Relaxed structures from a DFT study of these cases:
- tricarbonyl(trimethylenemethane)ruthenium adsorbed on a full inhibitor layer of bis(dimethylamino)dimethylsilane (bound by SiMe2(NMe2)2 + H* → SiC4H12N* + C2H7N; 2.0 per nm²) on β-Si3N4(0001) with 6.0 OH and 6.0 NH per nm²
- the reaction [C4H12NSi]* + Ru(tmm)(CO)3 → [C4H12NSi]Ru(tmm)(CO)2* + CO (Ru(tmm)(CO)3 = tricarbonyl(trimethylenemethane)ruthenium) at a full inhibitor layer of bis(dimethylamino)dimethylsilane (bound by SiMe2(NMe2)2 + H* → SiC4H12N* + C2H7N; 2.0 per nm²) on β-Si3N4(0001) with 6.0 OH and 6.0 NH per nm²
- the reaction Ru(tmm)(CO)3 → Ru(tmm)(CO)2* + CO (Ru(tmm)(CO)3 = tricarbonyl(trimethylenemethane)ruthenium) at a full inhibitor layer of bis(dimethylamino)dimethylsilane (bound by SiMe2(NMe2)2 + H* → SiC4H12N* + C2H7N; 2.0 per nm²) on β-Si3N4(0001) with 6.0 OH and 6.0 NH per nm²
- the reaction O-H* + Ru(tmm)(CO)3 → O-Ru(CO)3(tmm·H)* (Ru(tmm)(CO)3 = tricarbonyl(trimethylenemethane)ruthenium) at a full inhibitor layer of bis(dimethylamino)dimethylsilane (bound by SiMe2(NMe2)2 + H* → SiC4H12N* + C2H7N; 2.0 per nm²) on β-Si3N4(0001) with 6.0 OH and 6.0 NH per nm²
- tricarbonyl(trimethylenemethane)ruthenium adsorbed on a full inhibitor layer of bis(dimethylamino)dimethylsilane (bound by SiMe2(NMe2)2 + H* → SiC4H12N* + C2H7N; 2.0 per nm²), less one molecule per cell, on β-Si3N4(0001) with 6.0 OH and 6.0 NH per nm²
- the reaction O-H* + Ru(tmm)(CO)3 → O-Ru(CO)3(tmm·H)* (Ru(tmm)(CO)3 = tricarbonyl(trimethylenemethane)ruthenium) at a full inhibitor layer of bis(dimethylamino)dimethylsilane (bound by SiMe2(NMe2)2 + H* → SiC4H12N* + C2H7N; 2.0 per nm²), less one molecule per cell, on β-Si3N4(0001) with 6.0 OH and 6.0 NH per nm²
- the reaction Ru(tmm)(CO)3 → Ru(tmm)(CO)2* + CO (Ru(tmm)(CO)3 = tricarbonyl(trimethylenemethane)ruthenium) at a full inhibitor layer of bis(dimethylamino)dimethylsilane (bound by SiMe2(NMe2)2 + H* → SiC4H12N* + C2H7N; 2.0 per nm²), less one molecule per cell, on β-Si3N4(0001) with 6.0 OH and 6.0 NH per nm²
- the reaction [C4H12NSi]* + Ru(tmm)(CO)3 → [C4H12NSi]Ru(tmm)(CO)2* + CO (Ru(tmm)(CO)3 = tricarbonyl(trimethylenemethane)ruthenium) at a full inhibitor layer of bis(dimethylamino)dimethylsilane (bound by SiMe2(NMe2)2 + H* → SiC4H12N* + C2H7N; 2.0 per nm²), less one molecule per cell, on β-Si3N4(0001) with 6.0 OH and 6.0 NH per nm²

They can include metastable forms and reference structures, such as a clean host or a free molecule. Learned potentials proposed many of the starting structures, and made any amorphous part.

A slab (C19H75N63O12RuSi48), relaxed in r2SCAN+rVV10 with the first 60 atoms held:
218
Lattice="13.1581 0 0 -6.5791 11.3953 0 0 0 30" pbc="T T F"
H 10.907 0.976 6
H 6.859 1.361 6
H 1.971 1.461 6
H 4.328 4.775 6
H 0.28 5.159 6
H 8.55 5.26 6
H -2.251 8.573 6
H 6.859 8.958 6
H 1.971 9.058 6
H 4.546 1.866 6.36
H -0.657 2.727 6.36
H 9.269 3.005 6.359
H -2.033 5.664 6.36
H 5.922 6.525 6.36
H 2.689 6.803 6.359
H 4.546 9.463 6.36
H -0.657 10.323 6.36
H -3.89 10.602 6.359
N 8.772 0 7.197
Si 10.487 0.212 7.197
Si 7.731 1.379 7.197
Si 1.52 2.207 7.197
N -0.203 2.392 7.197
N 4.609 2.426 7.197
N 8.752 2.779 7.197
N 2.193 3.798 7.197
Si 3.908 4.011 7.197
Si 1.152 5.177 7.197
Si 8.099 6.006 7.197
N -1.97 6.225 7.197
N 6.376 6.191 7.197
N 2.173 6.577 7.197
N -4.386 7.597 7.197
Si -2.672 7.809 7.197
Si 7.731 8.975 7.197
Si 1.52 9.804 7.197
N -0.203 9.989 7.197
N 4.609 10.023 7.197
N -4.406 10.375 7.197
N 4.386 0 8.649
N 10.985 1.02 8.649
N 1.97 1.372 8.649
N 6.783 1.406 8.649
Si 5.059 1.591 8.649
Si -1.152 2.42 8.649
Si 9.251 3.586 8.649
N -2.193 3.799 8.649
N 4.406 4.818 8.649
N 0.203 5.205 8.649
N 8.549 5.171 8.649
Si -1.52 5.389 8.649
Si 5.427 6.218 8.649
Si 2.672 7.384 8.649
N 4.386 7.597 8.649
N -2.173 8.617 8.649
N 1.97 8.969 8.649
N 6.782 9.003 8.649
Si 5.059 9.188 8.649
Si -1.152 10.017 8.649
Si -3.908 11.183 8.649
N 8.768 0.001 10.118
Si 10.488 0.199 10.098
Si 7.737 1.39 10.1
Si 1.508 2.21 10.095
N -0.218 2.392 10.096
N 4.616 2.409 10.105
N 8.764 2.788 10.095
N 2.191 3.8 10.121
Si 3.912 3.998 10.103
Si 1.16 5.191 10.098
Si 8.087 6.009 10.09
N -1.959 6.212 10.103
N 6.36 6.189 10.097
N 2.186 6.589 10.096
N -4.386 7.598 10.113
Si -2.667 7.798 10.104
Si 7.739 8.985 10.098
Si 1.507 9.806 10.095
N -0.22 9.99 10.1
N 4.619 10.009 10.1
N -4.393 10.387 10.098
N 10.973 1.009 11.548
N 1.969 1.384 11.54
N 8.555 5.179 11.526
N 1.972 8.979 11.536
N 6.797 1.431 11.555
Si 5.077 1.586 11.573
Si -1.161 2.404 11.559
Si 9.25 3.601 11.551
N 4.402 4.796 11.56
N 0.221 5.227 11.552
Si -1.498 5.384 11.566
Si 5.421 6.198 11.562
Si 2.672 7.403 11.555
N -2.177 8.599 11.563
N 6.801 9.018 11.55
Si 5.081 9.181 11.565
Si -1.156 9.997 11.569
Si -3.911 11.201 11.556
N -2.191 3.797 11.66
N 4.391 7.592 11.661
N -2.192 11.391 11.671
N -0.142 2.412 12.919
N 6.448 6.192 12.916
N -0.133 9.985 12.927
Si 10.482 0.22 13.005
Si 7.726 1.346 13.021
Si 1.537 2.219 13.002
N 4.579 2.447 12.992
N 8.758 2.729 12.961
Si 3.907 4.029 13.032
Si 1.151 5.145 13.017
Si 8.128 6.016 12.983
N -1.997 6.241 12.985
N 2.174 6.53 12.958
Si -2.677 7.819 13.027
Si 7.719 8.945 13.019
Si 1.551 9.812 13.001
N 4.583 10.057 12.95
N -4.412 10.335 12.97
N -4.379 7.594 13.125
N 2.201 11.393 13.147
N 2.204 3.794 13.164
H 4.101 1.823 13.642
H 9.541 2.64 13.606
H -2.491 5.612 13.619
H 2.947 6.46 13.616
H -3.622 10.235 13.605
H 4.275 9.435 13.692
H -0.588 2.777 13.751
H 5.995 6.504 13.764
H -0.589 10.291 13.777
H 1.855 0.404 14.132
H 6.028 1.982 14.227
H 8.483 4.222 14.168
H -0.549 5.782 14.216
H 1.835 8.036 14.226
O 10.957 1.087 14.299
O 2.021 1.352 14.308
O 6.772 1.365 14.349
O 4.384 4.921 14.3
O 0.191 5.16 14.341
O 8.669 5.172 14.28
O -2.222 8.671 14.334
O 2.058 8.979 14.321
O 6.806 8.925 14.372
H 6.299 9.724 14.61
Si 11.165 0.881 15.922
H 6.141 6.825 15.872
H -1.653 11.079 15.888
H -0.042 2.411 16.041
Si 4.454 5.031 15.957
H 6.941 5.278 16.007
H 2.07 5.755 16.032
H 3.177 7.128 16.037
H 8.41 8.186 16.045
Si -2.342 8.69 15.998
H -3.399 10.918 15.998
H -3.839 6.704 16.148
H 3.851 9.506 16.117
H -1.562 3.288 16.211
N 5.499 10.825 16.25
H 2.367 11.255 16.289
H 8.855 1.603 16.419
C 6.075 5.844 16.352
C 3.02 6.119 16.431
C -2.455 10.512 16.371
H 0.795 0.361 16.521
C -1.038 2.371 16.491
C -3.858 7.74 16.494
H 2.243 3.462 16.617
H 5.386 8.752 16.565
C 9.47 0.738 16.675
H 3.007 1.88 16.688
N 4.343 3.512 16.733
H 1.108 8.315 16.683
C 4.765 9.642 16.699
H 0.154 9.794 16.686
H 5.501 1.745 16.821
H -0.087 6.105 16.756
N -0.983 8.024 16.793
H 7.36 10.008 16.774
O 9.216 4.121 16.915
C 6.79 10.929 16.926
H 6.413 3.245 16.977
C 3.067 2.905 17.067
H -1.828 6.116 17.052
C 0.213 8.787 17.101
C 5.472 2.759 17.237
C -0.898 6.652 17.251
H 6.175 6.009 17.427
H -2.408 10.721 17.443
H 2.923 6.203 17.516
H -0.912 2.377 17.577
H -3.981 7.735 17.581
H 9.512 0.654 17.764
H 4.485 9.697 17.762
C 8.973 4.128 18.033
H 6.686 11.078 18.012
H 2.912 2.88 18.156
H 0.354 8.875 18.188
H 5.43 2.664 18.333
H -0.708 6.614 18.335
H -2.819 6.435 19.559
H -1.628 4.283 19.664
Ru 8.691 4.129 19.919
C 6.889 4.771 19.926
O 5.82 5.178 19.965
C 8.245 2.274 20.058
O 7.988 1.164 20.166
C -3.463 6.087 20.357
C -2.297 3.979 20.46
H 9.035 6.826 20.795
H 11.121 3.065 20.98
C 10.124 4.985 21.16
C 9.15 4.491 22.083
H 9.37 3.588 22.639
H 8.481 5.195 22.562

A slab (C19H75N63O12RuSi48), relaxed in r2SCAN+rVV10 with the first 60 atoms held:
218
Lattice="13.1581 0 0 -6.5791 11.3953 0 0 0 30" pbc="T T F"
H 10.907 0.976 6
H 6.859 1.361 6
H 1.971 1.461 6
H 4.328 4.775 6
H 0.28 5.159 6
H 8.55 5.26 6
H -2.251 8.573 6
H 6.859 8.958 6
H 1.971 9.058 6
H 4.546 1.866 6.36
H -0.657 2.727 6.36
H 9.269 3.005 6.359
H -2.033 5.664 6.36
H 5.922 6.525 6.36
H 2.689 6.803 6.359
H 4.546 9.463 6.36
H -0.657 10.323 6.36
H -3.89 10.602 6.359
N 8.772 0 7.197
Si 10.487 0.212 7.197
Si 7.731 1.379 7.197
Si 1.52 2.207 7.197
N -0.203 2.392 7.197
N 4.609 2.426 7.197
N 8.752 2.779 7.197
N 2.193 3.798 7.197
Si 3.908 4.011 7.197
Si 1.152 5.177 7.197
Si 8.099 6.006 7.197
N -1.97 6.225 7.197
N 6.376 6.191 7.197
N 2.173 6.577 7.197
N -4.386 7.597 7.197
Si -2.672 7.809 7.197
Si 7.731 8.975 7.197
Si 1.52 9.804 7.197
N -0.203 9.989 7.197
N 4.609 10.023 7.197
N -4.406 10.375 7.197
N 4.386 0 8.649
N 10.985 1.02 8.649
N 1.97 1.372 8.649
N 6.783 1.406 8.649
Si 5.059 1.591 8.649
Si -1.152 2.42 8.649
Si 9.251 3.586 8.649
N -2.193 3.799 8.649
N 4.406 4.818 8.649
N 0.203 5.205 8.649
N 8.549 5.171 8.649
Si -1.52 5.389 8.649
Si 5.427 6.218 8.649
Si 2.672 7.384 8.649
N 4.386 7.597 8.649
N -2.173 8.617 8.649
N 1.97 8.969 8.649
N 6.782 9.003 8.649
Si 5.059 9.188 8.649
Si -1.152 10.017 8.649
Si -3.908 11.183 8.649
N 8.77 0.001 10.121
Si 10.491 0.2 10.102
Si 7.738 1.391 10.099
Si 1.508 2.21 10.094
N -0.218 2.392 10.097
N 4.617 2.411 10.104
N 8.766 2.788 10.095
N 2.192 3.799 10.121
Si 3.912 3.999 10.103
Si 1.159 5.188 10.099
Si 8.087 6.008 10.092
N -1.958 6.211 10.104
N 6.36 6.191 10.096
N 2.186 6.587 10.096
N 8.77 7.597 10.119
Si -2.668 7.797 10.102
Si 7.738 8.986 10.101
Si 1.507 9.807 10.093
N -0.22 9.99 10.096
N 4.621 10.009 10.104
N -4.395 10.387 10.097
N 1.973 1.384 11.538
N 8.554 5.179 11.53
N 1.971 8.978 11.532
N 10.978 1.006 11.555
N 6.799 1.431 11.551
Si 5.078 1.586 11.569
Si -1.157 2.403 11.563
Si 9.254 3.602 11.551
N 4.403 4.801 11.559
N 0.223 5.224 11.554
Si -1.497 5.388 11.571
Si 5.422 6.202 11.562
Si 2.672 7.402 11.552
N -2.182 8.604 11.555
N 6.802 9.021 11.557
Si 5.082 9.185 11.571
Si -1.16 10.001 11.561
Si -3.911 11.199 11.556
N -2.188 3.798 11.665
N 4.388 7.595 11.665
N -2.193 11.394 11.667
N -0.132 2.407 12.92
N 6.451 6.209 12.911
N -0.133 10.007 12.913
Si 10.485 0.228 13.021
Si 7.727 1.342 13.018
Si 1.547 2.217 13
N 4.58 2.448 12.987
N 8.761 2.724 12.957
Si 3.91 4.031 13.03
Si 1.146 5.143 13.021
Si 8.13 6.011 12.992
N -1.994 6.257 12.976
N 2.173 6.528 12.959
Si -2.672 7.828 13.024
Si 7.722 8.94 13.027
Si 1.546 9.811 12.993
N 4.585 10.056 12.972
N -4.409 10.328 12.967
N 2.207 3.795 13.163
N -4.374 7.59 13.161
N 2.203 11.388 13.161
H 4.095 1.823 13.632
H 9.547 2.626 13.598
H 2.954 6.443 13.607
H -3.623 10.231 13.608
H -2.412 5.631 13.662
H 4.197 9.429 13.673
H -0.578 2.757 13.758
H 6.004 6.537 13.757
H -0.574 10.358 13.752
H 1.87 0.404 14.146
H 8.447 4.179 14.105
H 1.845 7.99 14.133
H 6.023 1.992 14.201
O 10.947 1.122 14.296
O 2.053 1.352 14.301
O 6.762 1.371 14.336
O 4.401 4.915 14.297
O 8.621 5.127 14.28
O -2.201 8.724 14.294
O 2.031 8.936 14.293
O 0.21 5.144 14.363
H -0.453 5.852 14.384
O 6.795 8.939 14.375
H 6.174 9.679 14.451
Si 11.167 1.078 15.937
H 0.299 2.044 15.942
H 6.925 5.529 15.907
H 5.988 7.013 15.922
Si -1.98 8.698 15.938
H 0.369 9.533 15.942
H -0.928 3.305 15.962
Si 4.479 5.052 15.952
H 2.042 5.53 16.027
H 2.991 7.014 16.01
H -0.793 10.858 15.981
H -3.564 6.411 16.09
H 3.209 10.039 16.054
H 8.716 0.881 16.337
C 6.034 5.999 16.33
H -4.436 8.703 16.283
H 4.512 8.882 16.32
H -3.784 10.334 16.331
C -0.675 2.317 16.355
H 9.239 2.558 16.37
H -2.376 5.143 16.356
C 2.949 5.999 16.418
C -0.59 9.851 16.36
N 5.103 10.901 16.422
N -1.605 7.102 16.46
H 3.368 1.78 16.605
C -3.594 9.301 16.64
C 4.114 9.856 16.633
C 9.519 1.543 16.671
H 2.437 3.273 16.678
C -2.681 6.149 16.672
H 5.854 1.897 16.771
N 4.524 3.544 16.761
H 0.488 0.017 16.986
H 6.618 3.474 16.957
H -0.094 5.753 16.997
H 0.397 7.448 17.009
H 6.722 9.685 16.961
C 3.33 2.777 17.061
C 5.736 2.891 17.219
C -0.425 6.769 17.235
C 6.304 10.666 17.205
H -0.565 2.422 17.437
H 6.183 6.089 17.409
H -0.474 9.929 17.444
H 2.843 6.09 17.501
H -2.97 6.086 17.732
H -3.598 9.28 17.733
H 3.828 9.769 17.692
H 9.548 1.52 17.764
H 3.207 2.645 18.147
H 5.725 2.762 18.312
H -0.619 6.809 18.32
H 6.102 10.685 18.287
O 0.765 4.101 19.098
H 4.429 4.832 19.142
H 4.784 6.629 19.288
O 1.729 8.647 19.283
C 1.368 4.859 19.707
C 4.389 5.731 19.748
C 1.955 7.673 19.841
Ru 2.416 6.061 20.763
H 3.742 3.564 21.159
C 4.41 5.627 21.172
H 4.6 7.769 21.452
C 3.716 4.497 21.708
C 4.196 6.856 21.871
C 1.16 6.242 22.193
H 3.597 4.416 22.781
H 4.086 6.833 22.947
O 0.434 6.348 23.071

A slab (C19H75N63O12RuSi48), relaxed in r2SCAN+rVV10 with the first 60 atoms held:
218
Lattice="13.1581 0 0 -6.5791 11.3953 0 0 0 30" pbc="T T F"
H 10.907 0.976 6
H 6.859 1.361 6
H 1.971 1.461 6
H 4.328 4.775 6
H 0.28 5.159 6
H 8.55 5.26 6
H -2.251 8.573 6
H 6.859 8.958 6
H 1.971 9.058 6
H 4.546 1.866 6.36
H -0.657 2.727 6.36
H 9.269 3.005 6.359
H -2.033 5.664 6.36
H 5.922 6.525 6.36
H 2.689 6.803 6.359
H 4.546 9.463 6.36
H -0.657 10.323 6.36
H -3.89 10.602 6.359
N 8.772 0 7.197
Si 10.487 0.212 7.197
Si 7.731 1.379 7.197
Si 1.52 2.207 7.197
N -0.203 2.392 7.197
N 4.609 2.426 7.197
N 8.752 2.779 7.197
N 2.193 3.798 7.197
Si 3.908 4.011 7.197
Si 1.152 5.177 7.197
Si 8.099 6.006 7.197
N -1.97 6.225 7.197
N 6.376 6.191 7.197
N 2.173 6.577 7.197
N -4.386 7.597 7.197
Si -2.672 7.809 7.197
Si 7.731 8.975 7.197
Si 1.52 9.804 7.197
N -0.203 9.989 7.197
N 4.609 10.023 7.197
N -4.406 10.375 7.197
N 4.386 0 8.649
N 10.985 1.02 8.649
N 1.97 1.372 8.649
N 6.783 1.406 8.649
Si 5.059 1.591 8.649
Si -1.152 2.42 8.649
Si 9.251 3.586 8.649
N -2.193 3.799 8.649
N 4.406 4.818 8.649
N 0.203 5.205 8.649
N 8.549 5.171 8.649
Si -1.52 5.389 8.649
Si 5.427 6.218 8.649
Si 2.672 7.384 8.649
N 4.386 7.597 8.649
N -2.173 8.617 8.649
N 1.97 8.969 8.649
N 6.782 9.003 8.649
Si 5.059 9.188 8.649
Si -1.152 10.017 8.649
Si -3.908 11.183 8.649
N 8.768 0.001 10.118
Si 10.488 0.199 10.097
Si 7.736 1.39 10.1
Si 1.508 2.211 10.094
N -0.218 2.393 10.095
N 4.616 2.409 10.106
N 8.763 2.789 10.095
N 2.191 3.8 10.121
Si 3.912 3.998 10.103
Si 1.16 5.191 10.098
Si 8.087 6.008 10.092
N -1.959 6.211 10.103
N 6.361 6.189 10.098
N 2.186 6.59 10.097
N -4.386 7.597 10.115
Si -2.667 7.798 10.103
Si 7.739 8.985 10.098
Si 1.507 9.806 10.095
N -0.22 9.99 10.1
N 4.619 10.009 10.101
N -4.394 10.386 10.098
N 10.974 1.01 11.545
N 1.969 1.383 11.539
N 8.554 5.179 11.531
N 1.974 8.982 11.537
N 6.797 1.433 11.555
Si 5.076 1.587 11.574
Si -1.16 2.404 11.557
Si 9.251 3.602 11.55
N 4.402 4.797 11.559
N 0.221 5.227 11.551
Si -1.498 5.385 11.567
Si 5.421 6.198 11.564
Si 2.671 7.404 11.556
N -2.179 8.599 11.561
N 6.801 9.016 11.551
Si 5.081 9.181 11.565
Si -1.157 9.997 11.568
Si -3.911 11.2 11.555
N -2.191 3.798 11.66
N 4.39 7.592 11.663
N -2.193 11.392 11.672
N -0.141 2.413 12.916
N 6.449 6.191 12.919
N -0.133 9.987 12.926
Si 10.481 0.221 13.002
Si 7.725 1.348 13.021
Si 1.537 2.219 12.999
N 4.579 2.45 12.994
N 8.761 2.731 12.962
Si 3.904 4.032 13.032
Si 1.15 5.146 13.016
Si 8.128 6.011 12.993
N -1.996 6.243 12.985
N 2.169 6.531 12.956
Si -2.677 7.82 13.026
Si 7.72 8.941 13.019
Si 1.551 9.814 13.001
N 4.584 10.058 12.952
N -4.412 10.331 12.968
N 8.78 0.001 13.145
N -4.379 7.59 13.134
N 2.202 3.793 13.162
H 4.1 1.826 13.644
H 9.554 2.625 13.594
H -2.481 5.613 13.624
H 2.937 6.47 13.62
H -3.621 10.232 13.603
H -0.585 2.787 13.745
H 4.263 9.436 13.689
H 5.99 6.491 13.768
H -0.591 10.285 13.778
H 1.853 0.4 14.124
H 8.486 4.201 14.131
H 6.028 1.984 14.228
H -0.535 5.789 14.236
O 10.954 1.097 14.289
O 2.021 1.348 14.302
O 4.375 4.933 14.295
O 0.196 5.155 14.344
O 8.659 5.151 14.289
H 1.822 8.05 14.252
O -2.219 8.684 14.323
O 2.058 8.99 14.326
O 6.775 1.371 14.351
O 6.804 8.929 14.371
H 6.289 9.729 14.581
Si 11.162 0.913 15.915
H 6.174 6.784 15.894
H -1.574 11.098 15.866
H -0.1 2.507 15.953
Si 4.407 5.066 15.952
H 6.896 5.196 16.03
H 2.057 5.903 15.986
H 3.226 7.226 15.968
H -4.742 8.267 16.048
Si -2.321 8.729 15.987
H -3.326 10.986 15.969
H -3.848 6.774 16.144
H -1.632 3.336 16.207
H 3.873 9.542 16.172
C -2.394 10.555 16.347
N 5.508 10.878 16.27
H 2.372 11.268 16.267
H 8.827 1.609 16.386
C 6.058 5.806 16.371
C 3.022 6.233 16.38
H 0.786 0.455 16.504
C -1.068 2.431 16.455
H 2.104 3.6 16.518
C -3.855 7.81 16.491
H 5.427 8.801 16.573
C 9.461 0.759 16.654
H 2.801 1.992 16.655
N 4.197 3.57 16.744
C 4.8 9.684 16.73
H -5.755 10.099 16.725
H -0.076 6.121 16.823
N -0.972 8.038 16.773
H 1.121 8.328 16.75
H 0.169 9.808 16.753
H 5.314 1.775 16.87
C -6.344 11.002 16.91
C 2.881 3.021 17.02
H -1.836 6.128 16.964
C 0.212 8.792 17.145
H 6.234 3.255 17.164
C -0.929 6.666 17.244
C 5.265 2.776 17.314
H 6.151 5.96 17.449
H -2.343 10.766 17.418
H -0.877 2.447 17.53
H 9.24 3.458 17.506
H 2.923 6.344 17.463
H -3.965 7.808 17.579
H 9.485 0.678 17.744
H 8.581 5.162 17.716
H 4.55 9.729 17.8
H -6.422 11.128 18.001
H 2.67 3.022 18.1
C 9.07 4.304 18.16
H 0.312 8.855 18.238
H -0.846 6.626 18.34
H 5.117 2.647 18.396
H 10.629 2.447 19.272
C 9.956 4.509 19.262
O 7.231 0.947 19.428
C 7.602 1.992 19.711
H 9.087 6.432 19.759
C 10.434 3.315 19.889
O 5.571 5.181 19.938
C 6.568 4.628 20.033
Ru 8.252 3.732 20.173
C 9.568 5.549 20.162
H 11.02 3.398 20.796
H -3.027 5.688 21.077
C 8.216 3.484 22.068
O 8.233 3.353 23.204

A slab (C12H69N63O9Si48), relaxed in r2SCAN+rVV10 with the first 60 atoms held:
201
Lattice="13.1581 0 0 -6.5791 11.3953 0 0 0 25" pbc="T T F"
H 10.907 0.976 6
H 6.859 1.361 6
H 1.971 1.461 6
H 4.328 4.775 6
H 0.28 5.159 6
H 8.55 5.26 6
H -2.251 8.573 6
H 6.859 8.958 6
H 1.971 9.058 6
H 4.546 1.866 6.36
H -0.657 2.727 6.36
H 9.269 3.005 6.359
H -2.033 5.664 6.36
H 5.922 6.525 6.36
H 2.689 6.803 6.359
H 4.546 9.463 6.36
H -0.657 10.323 6.36
H -3.89 10.602 6.359
N 8.772 0 7.197
Si 10.487 0.212 7.197
Si 7.731 1.379 7.197
Si 1.52 2.207 7.197
N -0.203 2.392 7.197
N 4.609 2.426 7.197
N 8.752 2.779 7.197
N 2.193 3.798 7.197
Si 3.908 4.011 7.197
Si 1.152 5.177 7.197
Si 8.099 6.006 7.197
N -1.97 6.225 7.197
N 6.376 6.191 7.197
N 2.173 6.577 7.197
N -4.386 7.597 7.197
Si -2.672 7.809 7.197
Si 7.731 8.975 7.197
Si 1.52 9.804 7.197
N -0.203 9.989 7.197
N 4.609 10.023 7.197
N -4.406 10.375 7.197
N 4.386 0 8.649
N 10.985 1.02 8.649
N 1.97 1.372 8.649
N 6.783 1.406 8.649
Si 5.059 1.591 8.649
Si -1.152 2.42 8.649
Si 9.251 3.586 8.649
N -2.193 3.799 8.649
N 4.406 4.818 8.649
N 0.203 5.205 8.649
N 8.549 5.171 8.649
Si -1.52 5.389 8.649
Si 5.427 6.218 8.649
Si 2.672 7.384 8.649
N 4.386 7.597 8.649
N -2.173 8.617 8.649
N 1.97 8.969 8.649
N 6.782 9.003 8.649
Si 5.059 9.188 8.649
Si -1.152 10.017 8.649
Si -3.908 11.183 8.649
N 8.769 0.001 10.118
Si 10.489 0.2 10.099
Si 7.736 1.39 10.1
Si 1.508 2.211 10.094
N -0.218 2.392 10.096
N 4.616 2.41 10.106
N 8.763 2.788 10.095
N 2.192 3.8 10.121
Si 3.912 3.999 10.104
Si 1.16 5.19 10.098
Si 8.087 6.008 10.092
N -1.96 6.211 10.103
N 6.361 6.19 10.098
N 2.187 6.589 10.096
N -4.386 7.597 10.114
Si -2.667 7.798 10.103
Si 7.739 8.985 10.099
Si 1.507 9.806 10.094
N -0.22 9.99 10.1
N 4.62 10.01 10.102
N -4.394 10.386 10.097
N 10.975 1.009 11.549
N 1.97 1.384 11.538
N 8.554 5.178 11.53
N 1.974 8.98 11.534
N 6.797 1.431 11.555
Si 5.077 1.587 11.573
Si -1.159 2.403 11.559
Si 9.25 3.6 11.551
N 4.403 4.798 11.559
N 0.221 5.228 11.551
Si -1.498 5.384 11.566
Si 5.422 6.199 11.564
Si 2.674 7.404 11.554
N -2.179 8.6 11.561
N 6.802 9.018 11.552
Si 5.082 9.184 11.568
Si -1.158 9.998 11.567
Si -3.911 11.2 11.555
N -2.191 3.797 11.662
N 4.392 7.594 11.663
N -2.193 11.392 11.669
N -0.138 2.414 12.917
N 6.449 6.194 12.919
N -0.134 9.988 12.923
Si 10.482 0.224 13.01
Si 7.725 1.343 13.022
Si 1.541 2.219 12.999
N 4.58 2.45 12.992
N 8.757 2.728 12.961
Si 3.908 4.032 13.033
Si 1.151 5.146 13.015
Si 8.128 6.011 12.992
N -1.997 6.244 12.984
N 2.175 6.529 12.955
Si -2.677 7.821 13.026
Si 7.721 8.942 13.02
Si 1.549 9.811 12.998
N 4.587 10.06 12.958
N -4.411 10.331 12.967
N -4.379 7.589 13.134
N 2.202 11.391 13.15
N 2.205 3.795 13.165
H 4.103 1.826 13.644
H 9.546 2.625 13.598
H -2.484 5.614 13.622
H 2.948 6.459 13.613
H -3.621 10.236 13.603
H -0.577 2.799 13.743
H 4.257 9.436 13.689
H 5.993 6.496 13.769
H -0.59 10.286 13.775
H 1.859 0.402 14.129
H 8.479 4.199 14.131
H 6.032 1.98 14.237
H -0.541 5.798 14.216
H 1.826 8.023 14.204
O 10.945 1.11 14.293
O 2.03 1.35 14.302
O 4.386 4.931 14.296
O 8.657 5.148 14.286
O 0.19 5.165 14.339
O -2.222 8.684 14.323
O 2.048 8.965 14.31
O 6.773 1.359 14.35
O 6.81 8.933 14.376
H 6.279 9.726 14.567
H -1.741 11.132 15.832
Si 11.233 0.995 15.914
H 0.21 2.261 15.903
H 6.096 6.859 15.95
H -1.177 3.34 16.038
Si 4.435 5.031 15.955
H 6.919 5.317 16.027
H 2.041 5.724 16.011
H 3.126 7.114 16.032
Si -2.336 8.718 15.987
H 3.6 9.778 15.984
H -3.476 10.904 16.003
H 8.431 8.17 16.06
H -3.794 6.7 16.161
C -2.504 10.538 16.346
N 5.395 10.86 16.273
H 8.861 0.426 16.361
C -0.773 2.377 16.366
C 6.041 5.857 16.387
C 2.983 6.1 16.419
H 5.02 8.792 16.352
C -3.826 7.738 16.501
H 9.144 2.147 16.56
H 2.23 3.455 16.627
C 4.514 9.737 16.579
H 0.154 9.883 16.599
C 9.575 1.158 16.746
H 2.993 1.873 16.689
N 4.33 3.504 16.715
H 1.134 8.427 16.705
H 0.732 0.199 16.756
H 5.493 1.744 16.84
N -0.949 8.097 16.768
H 6.405 3.247 16.944
H -0.001 6.211 16.851
H 7.127 9.841 16.876
C 3.059 2.899 17.066
H -1.752 6.178 17.072
C 0.219 8.902 17.071
C 6.627 10.799 17.052
C 5.468 2.768 17.229
C -0.849 6.748 17.289
H -0.626 2.435 17.448
H -2.43 10.758 17.413
H 6.133 5.973 17.47
H 2.873 6.179 17.503
H -3.935 7.738 17.588
H 4.225 9.71 17.641
H 9.651 1.026 17.829
H 6.443 10.883 18.134
H 2.918 2.874 18.156
H 0.326 9.051 18.156
H 5.438 2.705 18.327
H -0.712 6.757 18.38
